Relaxed surfaces of Ca (Im-3m)

Miller indices refer to the conventional cell with roughly a = 4.4 Å. A slab's termination, or an adsorbate's site, needn't be the most stable one. Unless it was free, the lattice is the bulk crystal's, which may come from another functional.

A (110) slab (Ca5), relaxed in r2SCAN:
5
Lattice="3.8326 0 0 -1.2775 3.6134 0 0 0 27.5373" pbc="T T F"
Ca 0 0 7.654
Ca 1.278 1.807 10.661
Ca 0 0 13.769
Ca 1.278 1.807 16.877
Ca 0 0 19.883

A (100) slab (Ca7), relaxed in r2SCAN:
7
Lattice="4.4255 0 0 0 4.4255 0 0 0 28.2966" pbc="T T F"
Ca 0 0 7.582
Ca 2.213 2.213 9.795
Ca 0 0 11.946
Ca 2.213 2.213 14.148
Ca 0 0 16.35
Ca 2.213 2.213 18.501
Ca 0 0 20.715

A (310) slab (Ca22), relaxed in r2SCAN:
22
Lattice="4.4255 0 0 0 13.9948 0 0 0 30.4143" pbc="T T F"
Ca 0 0.429 7.808
Ca 2.213 11.337 8.87
Ca 0 4.238 9.071
Ca 0 8.24 10.074
Ca 2.213 1.505 10.6
Ca 0 12.567 11.597
Ca 2.213 5.641 11.913
Ca 2.213 9.711 12.846
Ca 0 2.87 13.299
Ca 2.213 13.894 14.389
Ca 0 7.125 14.677
Ca 0 11.068 15.737
Ca 2.213 4.299 16.025
Ca 0 1.328 17.116
Ca 2.213 8.482 17.568
Ca 2.213 12.552 18.501
Ca 0 5.626 18.817
Ca 2.213 2.693 19.814
Ca 0 9.953 20.34
Ca 0 13.955 21.344
Ca 2.213 6.856 21.544
Ca 0 3.769 22.607

A (211) slab (Ca18), relaxed in r2SCAN with the first 8 atoms held:
18
Lattice="3.8326 0 0 0 12.5173 0 0 0 31.2805" pbc="T T F"
Ca 0 3.129 12.93
Ca 0 9.388 12.93
Ca 1.278 0 14.737
Ca 1.278 6.259 14.737
Ca 2.555 3.129 16.544
Ca 2.555 9.388 16.544
Ca 0 0 18.35
Ca 0 6.259 18.35
Ca 3.693 12.516 7.835
Ca 1.388 3.154 9.429
Ca 1.385 9.357 9.416
Ca 2.906 6.259 11.165
Ca 2.409 12.513 11.199
Ca 0.927 3.129 20.116
Ca 1.424 9.392 20.082
Ca 2.447 0.031 21.864
Ca 2.444 6.234 21.852
Ca 0.14 9.389 23.446
